Relaxed point defects in NaGeInSe4 (I-4)

Each is one defect in a periodic cell, named by the atoms that it adds and removes. Nearby atoms may have rearranged, and its site needn't be the most stable one. Unless it was free, the lattice is the bulk crystal's, which may come from another functional.

Ge in place of one Na atom (Ge9In8Na7Se32, charge +3), relaxed in r2SCAN+rVV10:
56
Lattice="6.49 6.49 -9.1463 6.49 -6.49 -9.1463 -6.49 6.49 -9.1463" pbc="T T T"
Se 5.179 7.739 -24.355
Na 3.185 3.32 -22.69
Se 5.168 5.088 -21.471
In 3.144 6.55 -20.597
Se 4.645 1.912 -19.721
Se 1.699 4.535 -19.73
Se 8.536 4.36 -19.634
Se 1.455 11.377 -19.217
Ge 3.214 3.257 -18.462
Ge 3.069 9.861 -18.166
Ge 0 0.002 -17.451
Se 8.449 1.731 -16.951
Se 1.908 1.809 -16.951
Se 4.429 4.676 -17.045
Se 1.884 8.26 -16.894
In 6.473 3.272 -16.11
In 0.102 3.409 -15.882
In -0.094 9.573 -15.881
Se 1.321 -1.248 -15.207
Se 5.032 7.762 -15.219
Se 7.962 -1.335 -15.135
Se 5.012 1.345 -15.125
Se 1.542 5.227 -14.805
Se -1.538 7.756 -14.807
Na 9.72 3.254 -14.044
Ge 6.489 0.002 -13.851
Ge 0.002 -0.002 -13.655
Na 3.3 3.174 -13.525
Ge 0.001 6.492 -13.516
Se 5.184 -1.502 -12.572
Se 7.801 1.506 -12.579
Se 5.252 5.012 -12.54
Se 1.319 1.397 -12.315
Se -1.413 4.991 -12.301
Se 1.415 7.991 -12.296
In -3.407 6.507 -11.474
In 3.41 6.477 -11.468
In 3.348 -0.059 -11.445
Se 4.792 1.959 -10.582
Se 1.848 4.58 -10.571
Se -2.045 2.133 -10.495
Se 5.035 -4.881 -10.067
Na 0.003 0.002 -9.373
Ge 3.28 3.237 -9.311
Na 0.001 6.494 -9.276
Na 6.493 0.002 -9.195
Ge 3.422 -3.367 -9.012
Se 2.065 1.819 -7.893
Se 4.587 4.682 -7.8
Se -1.956 4.761 -7.812
Se 4.612 -1.768 -7.743
In 0.016 3.22 -6.962
Se 1.456 -1.268 -6.076
Na -3.226 3.24 -4.886
Ge 0.001 0.002 -4.728
Se 1.241 1.484 -3.395

Ge in place of one Na atom (Ge9In8Na7Se32, charge +1), relaxed in r2SCAN+rVV10:
56
Lattice="6.49 6.49 -9.1463 6.49 -6.49 -9.1463 -6.49 6.49 -9.1463" pbc="T T T"
Ge 6.48 6.498 -26.725
Se 5.146 7.793 -24.447
Na 3.197 3.266 -22.738
Se 5.196 5.069 -21.632
In 3.256 6.54 -20.641
Se 1.855 4.525 -19.752
Se 8.365 4.459 -19.653
Se 4.777 1.895 -19.606
Se 1.655 11.229 -19.312
Na 6.491 6.488 -18.516
Ge 3.332 3.285 -18.387
Ge 3.171 9.738 -18.225
Na 6.492 0.004 -18.061
Se 4.556 4.791 -17.056
Se 1.995 1.893 -16.976
Se 1.889 8.163 -17.004
Se 8.433 1.878 -16.882
In 6.45 3.336 -15.994
In 0.088 3.427 -16.049
In -0.083 9.559 -16.047
Se 1.347 -1.299 -15.298
Se 7.96 -1.329 -15.087
Se 5.024 1.333 -15.084
Se 5.043 7.767 -14.999
Se 1.516 5.219 -14.879
Se -1.513 7.768 -14.873
Na 9.745 3.211 -13.988
Ge 0.001 0.001 -13.83
Ge 6.491 -0.001 -13.79
Na 3.293 3.231 -13.599
Ge 0.001 6.49 -13.585
Se 5.167 -1.48 -12.494
Se 1.298 1.424 -12.489
Se 7.814 1.48 -12.494
Se -1.375 4.986 -12.367
Se 5.195 5.018 -12.356
Se 1.377 7.996 -12.367
In 3.238 -0.044 -11.498
In -3.28 6.49 -11.38
In 3.28 6.49 -11.384
Se 4.639 1.971 -10.606
Se -1.869 2.035 -10.505
Se 1.714 4.597 -10.46
Se 4.834 -4.738 -10.165
Na 6.493 0.008 -9.496
Ge 3.159 3.206 -9.241
Ge 3.321 -3.243 -9.076
Se 4.606 -1.668 -7.861
Se 1.936 1.697 -7.913
Se 4.493 4.595 -7.826
Se -1.938 4.614 -7.737
In 0.046 3.155 -6.851
Se 1.451 -1.273 -5.853
Na -3.256 3.281 -4.852
Ge 0.001 0.001 -4.508
Se 1.298 1.473 -3.21

Ge in place of one Na atom (Ge9In8Na7Se32, charge +2, atomic moments summing to 0.7 μB), relaxed in r2SCAN+rVV10:
56
Lattice="6.49 6.49 -9.1463 6.49 -6.49 -9.1463 -6.49 6.49 -9.1463" pbc="T T T"
Se 5.167 7.772 -24.444
Na 3.183 3.28 -22.722
Se 5.195 5.071 -21.596
In 3.236 6.538 -20.636
Se 1.832 4.505 -19.775
Se 8.416 4.421 -19.655
Se 4.765 1.862 -19.615
Se 1.587 11.278 -19.274
Ge 3.314 3.261 -18.428
Ge 3.127 9.76 -18.204
Na 6.491 0.002 -18.03
Ge -0.006 0.008 -17.523
Se 1.943 1.875 -16.979
Se 4.497 4.75 -17.044
Se 1.869 8.158 -17
Se 8.462 1.862 -16.876
In 6.467 3.339 -16.022
In 0.08 3.452 -15.999
In -0.076 9.536 -15.998
Se 1.33 -1.28 -15.296
Se 7.947 -1.342 -15.113
Se 5.032 1.345 -15.111
Se 5.035 7.75 -15.046
Se 1.535 5.222 -14.846
Se -1.532 7.764 -14.845
Na 9.732 3.215 -14.006
Ge 0.004 0 -13.785
Ge 6.491 0.001 -13.815
Na 3.307 3.213 -13.579
Ge 0 6.492 -13.565
Se 5.174 -1.478 -12.514
Se 7.812 1.479 -12.517
Se 1.299 1.421 -12.448
Se -1.385 4.976 -12.358
Se 5.207 5.014 -12.387
Se 1.387 8.006 -12.357
In 3.26 -0.045 -11.489
In -3.309 6.485 -11.408
In 3.309 6.495 -11.409
Se 4.661 1.99 -10.627
Se -1.923 2.074 -10.51
Se 1.726 4.629 -10.467
Se 4.903 -4.786 -10.127
Na 6.493 0.003 -9.519
Na 0.001 0.002 -9.378
Ge 3.178 3.232 -9.28
Ge 3.364 -3.266 -9.055
Se 4.623 -1.664 -7.854
Se 1.996 1.741 -7.897
Se 4.546 4.62 -7.829
Se -1.969 4.63 -7.732
In 0.025 3.152 -6.878
Se 1.456 -1.257 -5.899
Na -3.239 3.279 -4.86
Ge 0 0.001 -4.545
Se 1.284 1.477 -3.241

Ge in place of one In atom (Ge9In7Na8Se32, charge -1), relaxed in r2SCAN+rVV10:
56
Lattice="6.49 6.49 -9.1463 6.49 -6.49 -9.1463 -6.49 6.49 -9.1463" pbc="T T T"
Se 5.003 7.419 -24.348
Ge 6.482 6.409 -22.864
Na 9.705 3.134 -22.665
Na 3.272 3.36 -22.682
Se 5.257 5.051 -21.345
In 3.217 6.531 -20.582
Se 1.707 4.652 -19.568
Se 4.529 1.931 -19.515
Se 1.678 11.18 -19.543
Na 6.463 6.485 -18.603
Ge 3.12 3.33 -18.204
Na 0.023 0.11 -17.858
Na -0.01 6.376 -17.862
Se 8.39 1.724 -17.032
Se 4.601 4.771 -17.044
Se 1.99 8.351 -17.009
Se 1.794 2.074 -16.71
In 6.49 3.247 -16.069
In 0.002 9.732 -16.018
Ge 0.001 3.247 -15.287
Se 1.493 5.561 -15.201
Se 7.982 -1.362 -15.082
Se 5.032 1.318 -15.087
Se 4.995 7.849 -15.067
Se 1.506 -1.442 -14.92
Se -1.502 7.93 -14.917
Na 9.83 3.116 -14.096
Na 3.157 3.378 -14.092
Ge 6.521 -0.003 -13.815
Ge 6.464 6.493 -13.808
Ge 0.015 6.568 -13.716
Se 7.865 1.488 -12.572
Se 5.12 5.003 -12.565
Se 5.213 -1.469 -12.509
Se 1.37 1.45 -12.499
Se -1.365 5.034 -12.502
Se 1.235 7.924 -12.193
In 3.313 -0.001 -11.504
In -3.306 6.488 -11.508
In 3.275 6.447 -11.426
Se -1.847 2.031 -10.546
Se 1.845 4.458 -10.539
Se 4.79 -4.657 -10.417
Se 1.969 -1.942 -10.375
Se 4.818 1.801 -10.396
Na 0.039 6.494 -9.425
Ge 3.276 3.126 -9.202
Ge -3.274 3.361 -9.204
Ge 3.377 -3.331 -9.054
Se 1.857 1.701 -7.958
Se -1.854 4.779 -7.957
Se 4.503 4.625 -7.859
Se 4.7 -2.066 -7.566
In -0.001 3.238 -6.95
Se 1.459 -1.317 -5.939
Se 1.282 1.472 -3.358

In in place of one Se atom (Ge8In9Na8Se31, charge +1), relaxed in r2SCAN+rVV10:
56
Lattice="6.49 6.49 -9.1463 6.49 -6.49 -9.1463 -6.49 6.49 -9.1463" pbc="T T T"
Se 4.816 7.809 -23.969
Ge 6.366 6.479 -22.808
Na 3.076 9.655 -22.415
Se 5.186 4.839 -21.617
In 3.202 6.199 -20.517
Se 4.901 1.903 -19.805
Se 4.632 8.304 -19.745
Se 1.804 4.298 -19.438
Se 8.228 4.564 -19.343
Ge 3.368 2.869 -18.265
Na 0.049 6.37 -18.289
Se 4.59 4.589 -17.094
Se 1.93 8.352 -17.058
Se 8.405 1.725 -16.875
In -0.008 9.83 -16.181
In 2.287 1.604 -16.079
In 6.511 3.293 -16.017
In -0.099 3.279 -15.532
Se 1.413 -1.073 -15.189
Se 5.094 7.696 -15.181
Se 7.746 -1.202 -15.12
Se -1.342 7.858 -15.122
Se 1.615 5.223 -15.017
Se 4.87 1.601 -14.726
Na 3.21 9.73 -14.266
Ge 0.169 6.621 -13.786
Ge 6.271 -0.091 -13.657
Na 3.136 3.435 -13.077
Se -1.155 5.059 -12.59
Se 4.951 -1.627 -12.491
Se 1.424 8.149 -12.491
Se 1.241 1.362 -12.306
Se 5.236 5.198 -12.321
Se 7.664 1.189 -12.24
In -3.089 6.537 -11.648
In 3.286 6.693 -11.425
In 3.182 -0.095 -11.319
Se -4.578 4.581 -10.667
Se 1.844 4.632 -10.564
Se 4.686 1.899 -10.482
Se 4.741 -4.448 -10.303
Na 6.364 6.281 -9.65
Ge -3.221 3.229 -9.296
Ge 3.253 3.287 -9.21
Na 0.054 6.492 -9.242
Na -0.05 0.081 -9.035
Ge 3.254 -3.227 -8.939
Se -1.917 4.692 -7.979
Se 4.545 4.804 -7.927
Se 1.977 1.853 -7.84
Se 4.6 -1.775 -7.663
In -0.026 3.233 -6.925
Se 1.551 -1.383 -5.789
Na 3.208 3.29 -4.903
Ge 0.087 0.029 -4.609
Se 1.394 1.53 -3.343

In in place of one Se atom (Ge8In9Na8Se31, charge +5), loosely relaxed in r2SCAN+rVV10:
56
Lattice="6.49 6.49 -9.1463 6.49 -6.49 -9.1463 -6.49 6.49 -9.1463" pbc="T T T"
Se 5.232 4.969 -21.834
In 3.348 6.471 -20.837
Se 1.967 4.411 -19.825
Se 1.581 10.957 -19.702
Se 8.229 4.54 -19.5
Se 3.675 1.179 -18.603
Ge 3.186 9.676 -18.57
Ge 3.532 3.484 -18.488
Na 0.097 6.325 -18.338
Na 0.016 0.114 -18.239
Se 4.634 4.794 -17.011
Se 2.058 8.282 -17.047
Se 8.371 1.746 -16.894
In -0.046 9.609 -16.425
In 3.629 -0.044 -16.186
In 6.535 3.287 -15.969
Se 1.529 -1.248 -15.192
Se 7.749 -1.161 -15.159
Se -1.29 1.356 -15.204
In -0.59 3.816 -15.21
Se -1.35 7.813 -15.071
Se 4.906 7.816 -15.095
Se 1.563 5.195 -14.983
Se 4.902 1.571 -14.598
Ge 0.104 0.105 -13.751
Na 9.448 2.904 -13.822
Ge 0.171 6.666 -13.714
Na 3.129 9.677 -13.653
Ge 6.396 -0.115 -13.57
Na 3.054 3.513 -13.075
Se -1.259 5.043 -12.587
Se 5.094 -1.604 -12.352
Se 7.674 1.337 -12.251
Se 1.331 1.417 -12.283
Se 5.202 5.199 -12.269
Se 1.246 8.078 -12.195
In -3.568 6.136 -12.037
In 3.272 -0.052 -11.237
In 3.296 6.649 -11.243
Se -1.777 1.979 -10.744
Se 1.814 4.618 -10.47
Se 4.722 1.953 -10.39
Se 4.733 -4.417 -10.254
Na 0.1 6.825 -9.665
Na 0.089 0.221 -9.322
Ge 3.225 3.289 -9.13
Ge 3.204 -3.167 -8.964
Se -1.61 4.564 -8.339
Se 2.008 1.791 -7.766
Se 4.565 4.774 -7.832
Se 4.322 -1.493 -7.727
In 0.054 3.15 -6.746
Se 1.416 -1.259 -5.761
Na 3.274 3.385 -5.115
Ge -0.109 0.113 -4.567
Se 1.361 1.599 -3.426

In in place of one Se atom (Ge8In9Na8Se31, charge -1), relaxed in r2SCAN+rVV10:
56
Lattice="6.49 6.49 -9.1463 6.49 -6.49 -9.1463 -6.49 6.49 -9.1463" pbc="T T T"
Se 5.096 7.629 -24.236
Se 7.971 5.003 -23.839
Ge 6.435 6.485 -22.765
Na 9.782 3.166 -22.47
Na 3.276 3.291 -22.5
Se 5.165 5.115 -21.323
In 3.127 6.549 -20.442
Se 8.266 4.56 -19.726
Se 4.47 2.009 -19.519
Se 1.774 11.134 -19.509
Se 1.707 4.71 -19.356
Ge 9.61 3.252 -18.303
Ge 3.124 3.371 -17.826
Na -0.092 6.407 -17.759
Se 4.825 5.001 -17.161
Se 8.229 1.734 -17.134
Se 1.998 8.376 -16.889
In 2.708 0.553 -16.831
In 0.106 2.842 -16.837
In 6.508 3.414 -16.122
In -0.003 9.765 -15.951
Se 1.263 5.035 -15.272
Se 8.005 -1.249 -14.975
Se 5.007 1.53 -14.969
Se -1.508 7.845 -15.018
Se 5.009 7.934 -14.976
Ge -0.04 6.36 -13.864
Ge 6.522 0.131 -13.742
Na 3.085 3.443 -13.687
Se 5.224 -1.357 -12.467
Se 7.87 1.612 -12.513
Se -1.39 5.001 -12.465
Se 1.24 7.812 -12.468
Se 1.343 1.483 -12.386
Se 5.169 5.04 -12.43
In -3.259 6.532 -11.482
In 3.214 6.461 -11.481
In 3.291 0.029 -11.415
Se 4.582 -4.487 -10.569
Se -1.85 2.034 -10.474
Se 1.866 4.464 -10.495
Se 4.808 1.836 -10.311
Na -0.012 6.576 -9.762
Na 0.114 0.169 -9.504
Na 6.254 6.469 -9.479
Ge 3.314 3.204 -9.104
Ge -3.224 3.332 -9.1
Se -1.734 4.81 -7.974
Se 1.924 1.782 -7.83
Se 4.574 4.741 -7.82
Se 4.36 -1.971 -7.666
In 0.076 3.298 -6.77
Se 1.525 -1.234 -5.835
Na 3.408 -3.307 -4.921
Ge -0.02 0.04 -4.598
Se 1.225 1.473 -3.195

In in place of one Se atom (Ge8In9Na8Se31, charge +4, atomic moments summing to 0.6 μB), loosely relaxed in r2SCAN+rVV10:
56
Lattice="6.49 6.49 -9.1463 6.49 -6.49 -9.1463 -6.49 6.49 -9.1463" pbc="T T T"
Na 9.725 3.176 -22.528
Se 5.144 5.005 -21.803
In 3.157 6.508 -20.856
Se 1.918 4.43 -19.894
Se 1.616 10.93 -19.657
Se 8.17 4.603 -19.47
Ge 4.021 3.62 -19.185
Se 3.859 1.194 -18.72
Ge 3.201 9.612 -18.538
Na 0.101 6.284 -18.273
Se 4.465 4.696 -17.139
Se 2.044 8.244 -17.021
Se 8.33 1.787 -16.904
In 3.538 -0.048 -16.372
In 0.041 9.687 -16.291
In 6.403 3.342 -16.119
Se -1.207 1.327 -15.274
In -0.558 3.803 -15.18
Se 7.722 -1.14 -15.136
Se 1.62 -1.336 -15.028
Se 1.583 5.207 -14.978
Se -1.319 7.841 -15.044
Se 4.895 7.836 -14.986
Se 4.811 1.55 -14.732
Na 9.396 2.912 -14.117
Ge 0.11 0.079 -13.733
Ge 0.162 6.635 -13.69
Ge 6.415 6.556 -13.699
Ge 6.338 -0.009 -13.618
Na 3.121 3.478 -13.111
Se -1.257 4.989 -12.607
Se 7.629 1.519 -12.398
Se 5.132 -1.478 -12.267
Se 1.309 1.446 -12.291
Se 5.227 5.182 -12.216
Se 1.231 8.029 -12.15
In -3.443 6.224 -11.748
In 3.23 0.004 -11.197
In 3.29 6.616 -11.228
Se -1.812 1.878 -10.718
Se 1.841 4.571 -10.446
Se 4.693 -4.375 -10.305
Se 4.736 1.94 -10.324
Na 0.137 6.72 -9.599
Na 6.458 -6.378 -9.238
Ge 3.255 3.283 -9.066
Ge 3.165 -3.146 -8.984
Na -0.044 0.176 -9.02
Se -1.593 4.501 -8.339
Se 4.603 4.779 -7.798
Se 4.318 -1.529 -7.695
Se 2.015 1.817 -7.686
In 0.031 3.159 -6.669
Se 1.342 -1.275 -5.867
Na 3.218 3.344 -5.036
Se 1.386 1.538 -3.399

Ge in place of one In atom (Ge21In19Na20Se80, charge +1), relaxed in r2SCAN+rVV10:
140
Lattice="12.98 6.49 -9.1463 -6.49 12.98 -9.1463 12.98 6.49 9.1463" pbc="T T T"
Se 7.973 18.185 -15.077
Na 3.226 16.199 -13.706
Na 9.731 16.225 -13.742
Ge 6.576 19.505 -13.729
Se 5.145 18.077 -12.53
Se 1.294 14.437 -12.383
Se 7.819 14.428 -12.393
Se 11.672 17.992 -12.423
In 3.241 12.978 -11.425
In 9.762 12.981 -11.439
In 9.77 19.452 -11.398
Se 4.708 14.92 -10.468
Se 11.204 14.923 -10.454
Se 8.272 17.541 -10.453
Se 14.767 17.531 -10.447
Se 11.211 21.404 -10.436
Se 8.349 11.073 -10.327
Se -1.852 14.857 -10.308
Na 13.017 13.015 -9.222
Ge 3.254 16.229 -9.15
Ge 9.775 9.642 -9.126
Na 0.024 12.941 -9.096
Na 6.474 12.989 -9.143
Ge 9.727 16.219 -9.144
Ge 16.227 16.219 -9.136
Na 6.494 19.469 -9.114
Na 12.988 19.465 -9.116
Ge 16.22 22.714 -9.133
Se 8.455 8.241 -7.782
Se 14.717 8.41 -7.829
Se 11.249 11.054 -7.834
Se -1.929 11.182 -7.825
Se 4.566 11.18 -7.844
Se 1.932 14.777 -7.84
Se 8.411 14.761 -7.842
Se 14.905 14.752 -7.832
Se 4.554 17.69 -7.832
Se 11.041 17.676 -7.826
Se 17.529 17.679 -7.817
Se 14.919 21.252 -7.816
Se 17.541 24.178 -7.824
In 6.496 9.726 -6.854
Ge 12.982 9.735 -6.853
In 6.489 16.228 -6.858
In 12.978 16.215 -6.86
In 12.974 22.704 -6.853
In 19.468 22.714 -6.855
In 0.002 9.719 -6.85
Se 7.952 5.158 -5.869
Se -1.465 7.79 -5.879
Se 5.037 7.789 -5.887
Se 11.656 8.004 -5.874
Se 14.305 11.466 -5.873
Se 1.454 11.671 -5.902
Se 7.958 11.656 -5.886
Se -1.466 14.297 -5.888
Se 5.036 14.282 -5.899
Se 11.492 14.26 -5.926
Se 18.008 14.301 -5.87
Se 14.427 18.146 -5.863
Se 7.957 18.155 -5.885
Se 11.513 20.771 -5.875
Se 18.017 20.782 -5.861
Ge 0.005 6.482 -4.578
Ge 6.494 6.474 -4.569
Na 3.246 9.74 -4.599
Ge 12.893 12.942 -4.581
Ge -0.004 12.974 -4.58
Ge 6.495 12.981 -4.579
Ge 19.47 12.99 -4.567
Na 3.244 16.216 -4.602
Na 9.74 16.222 -4.592
Na 16.24 16.243 -4.565
Ge 6.492 19.464 -4.582
Ge 12.97 19.468 -4.554
Ge 19.475 19.461 -4.554
Na 16.283 9.701 -4.491
Na 9.673 9.762 -4.486
Se 14.324 14.368 -3.38
Se -1.307 5.016 -3.267
Se 5.173 5.018 -3.261
Se 1.311 7.955 -3.271
Se 5.181 11.518 -3.271
Se 18.177 11.515 -3.252
Se 1.31 14.438 -3.273
Se 20.796 14.445 -3.26
Se 7.8 14.453 -3.277
Se 5.183 17.99 -3.277
Se 7.783 7.947 -3.249
Se 14.329 7.957 -3.224
Se 11.631 11.508 -3.224
Se 11.654 18.008 -3.244
Se 18.169 18.006 -3.234
In 3.263 6.515 -2.312
In 9.732 6.512 -2.266
In 22.705 12.943 -2.314
In 3.245 12.978 -2.286
In 9.7 12.99 -2.251
In 16.23 12.951 -2.267
In 9.71 19.453 -2.289
Se 1.778 4.577 -1.351
Se 8.287 4.563 -1.321
Se 4.717 8.424 -1.294
Se 11.204 8.423 -1.292
Se 8.259 11.037 -1.291
Se 14.757 11.04 -1.293
Se 21.242 11.04 -1.293
Se 4.703 14.914 -1.298
Se 11.197 14.897 -1.297
Se 17.676 14.896 -1.316
Se 24.192 14.868 -1.332
Se 8.267 17.512 -1.303
Se 14.763 17.52 -1.317
Ge 3.213 3.327 0.019
Na 6.49 6.482 0.008
Ge 9.733 9.733 0.018
Ge 16.227 9.73 0.018
Na 6.482 12.979 0.028
Na 12.978 12.975 0.036
Na 19.473 12.98 0.023
Ge 9.74 16.218 0.013
Ge 16.22 16.213 0
Na 6.466 19.41 -0.047
Se 8.423 8.265 1.317
Se 14.918 8.267 1.326
Se 11.042 11.195 1.328
Se 17.538 11.195 1.32
Se 8.427 14.762 1.331
Se 14.92 14.753 1.32
Se 4.529 4.734 1.36
In 6.486 3.248 2.292
In 6.493 9.733 2.29
In 12.981 9.731 2.292
Se 7.944 5.185 3.261
Se 11.518 7.792 3.257
Se 7.951 11.669 3.269
Se 14.448 11.667 3.257
Na 9.738 9.731 4.542
Na 16.223 9.735 4.553
Se 14.294 7.949 5.878

One Na vacancy (Ge20In20Na19Se80, charge -1), relaxed in r2SCAN+rVV10:
139
Lattice="12.98 6.49 -9.1463 -6.49 12.98 -9.1463 12.98 6.49 9.1463" pbc="T T T"
Se 8.003 18.194 -14.945
Na 3.303 16.207 -13.756
Na 9.748 16.191 -13.732
Se 1.312 14.437 -12.421
Se 7.822 14.428 -12.421
Se 5.185 17.998 -12.37
Se 11.665 17.989 -12.393
In 3.258 12.95 -11.503
In 9.737 12.939 -11.447
In 9.733 19.46 -11.432
Se 8.269 11.004 -10.507
Se 4.696 14.866 -10.477
Se -1.895 14.965 -10.525
Se 11.208 14.852 -10.441
Se 8.279 17.519 -10.447
Se 14.76 17.524 -10.413
Se 11.209 21.371 -10.43
Na -0.02 12.994 -9.558
Ge 9.728 9.663 -9.209
Na 6.507 12.94 -9.165
Ge 3.207 16.168 -9.184
Ge 9.74 16.188 -9.159
Ge 16.204 16.196 -9.103
Na 6.455 19.451 -9.141
Na 12.99 19.471 -9.099
Ge 16.293 22.687 -9.105
Na 12.917 12.931 -8.986
Se 14.847 8.17 -7.954
Se -1.85 11.273 -7.95
Se 8.385 8.22 -7.899
Se 4.557 11.168 -7.895
Se 1.854 14.687 -7.935
Se 8.417 14.724 -7.866
Se 4.526 17.619 -7.87
Se 17.582 24.26 -7.943
Se 10.986 11.109 -7.829
Se 14.897 14.727 -7.796
Se 11.057 17.646 -7.848
Se 17.495 17.642 -7.76
Se 14.938 21.248 -7.799
In 12.927 9.587 -6.963
In 19.52 22.872 -6.955
In 6.485 9.696 -6.905
In 0.012 9.78 -6.921
In -0.038 16.164 -6.897
In 6.482 16.184 -6.889
In 13.007 22.717 -6.86
In 12.961 16.183 -6.828
Se 18.099 20.849 -5.974
Se -1.442 7.827 -5.944
Se 5.022 7.793 -5.878
Se 7.934 11.633 -5.908
Se 14.342 11.578 -5.936
Se 1.479 11.658 -5.857
Se 5.008 14.254 -5.927
Se 11.471 14.269 -5.866
Se 7.94 18.128 -5.945
Se 11.521 20.784 -5.91
Se 7.962 5.169 -5.847
Se 11.469 7.758 -5.817
Se 18.038 14.248 -5.823
Se -1.473 14.264 -5.837
Se 14.391 18.121 -5.828
Ge -0.005 6.499 -4.617
Ge 6.476 6.483 -4.561
Na 3.24 9.724 -4.597
Na 9.737 9.733 -4.556
Na 16.179 9.717 -4.642
Ge 12.936 12.915 -4.595
Ge 19.514 12.903 -4.556
Ge 6.47 12.953 -4.604
Na 3.225 16.18 -4.595
Na 16.231 16.192 -4.574
Ge 6.466 19.443 -4.642
Ge 12.931 19.47 -4.551
Ge 19.504 19.501 -4.642
Ge 12.981 6.493 -4.536
Ge 0.011 12.959 -4.545
Na 9.721 16.256 -4.523
Se 5.198 17.939 -3.357
Se 18.174 18.024 -3.368
Se -1.325 5.016 -3.335
Se 5.145 5.033 -3.255
Se 1.305 7.953 -3.3
Se 18.163 11.447 -3.273
Se 5.164 11.486 -3.299
Se 7.772 14.441 -3.314
Se 14.295 14.375 -3.324
Se 7.786 7.944 -3.249
Se 14.286 7.959 -3.217
Se 11.623 11.512 -3.225
Se 20.855 14.327 -3.236
Se 1.333 14.406 -3.224
Se 11.584 18.081 -3.201
In 3.199 6.481 -2.268
In 9.719 6.47 -2.294
In 16.24 12.945 -2.333
In 9.682 12.999 -2.275
In 3.278 12.948 -2.238
In 22.848 12.914 -2.207
In 9.564 19.509 -2.222
Se 11.174 14.926 -1.355
Se 17.705 14.882 -1.367
Se 14.799 17.475 -1.427
Se 8.254 4.529 -1.34
Se 1.714 4.59 -1.273
Se 4.678 8.396 -1.272
Se 11.15 8.421 -1.304
Se 14.779 11.047 -1.301
Se 21.337 10.964 -1.342
Se 8.212 11.099 -1.246
Se 4.769 14.821 -1.22
Se 24.259 14.845 -1.23
Se 8.173 17.578 -1.221
Na 19.52 12.912 -0.17
Ge 16.24 16.194 -0.066
Ge 9.752 16.302 -0.053
Ge 3.163 3.236 0.019
Na 6.468 6.428 -0.013
Ge 9.695 9.747 0.001
Ge 16.243 9.73 0.002
Na 12.966 12.989 -0.043
Na 6.53 13.005 0.373
Se 4.52 4.674 1.324
Se 8.388 8.26 1.292
Se 14.911 8.273 1.295
Se 11.046 11.194 1.288
Se 17.581 11.201 1.278
Se 14.905 14.768 1.255
Se 8.506 14.877 1.359
In 6.473 9.7 2.318
In 12.965 9.721 2.272
Se 7.943 5.106 3.218
Se 11.492 7.765 3.178
Se 7.97 11.655 3.212
Se 14.433 11.656 3.235
Na 16.225 9.722 4.546
Na 9.721 9.67 4.562
Se 14.231 7.98 5.768
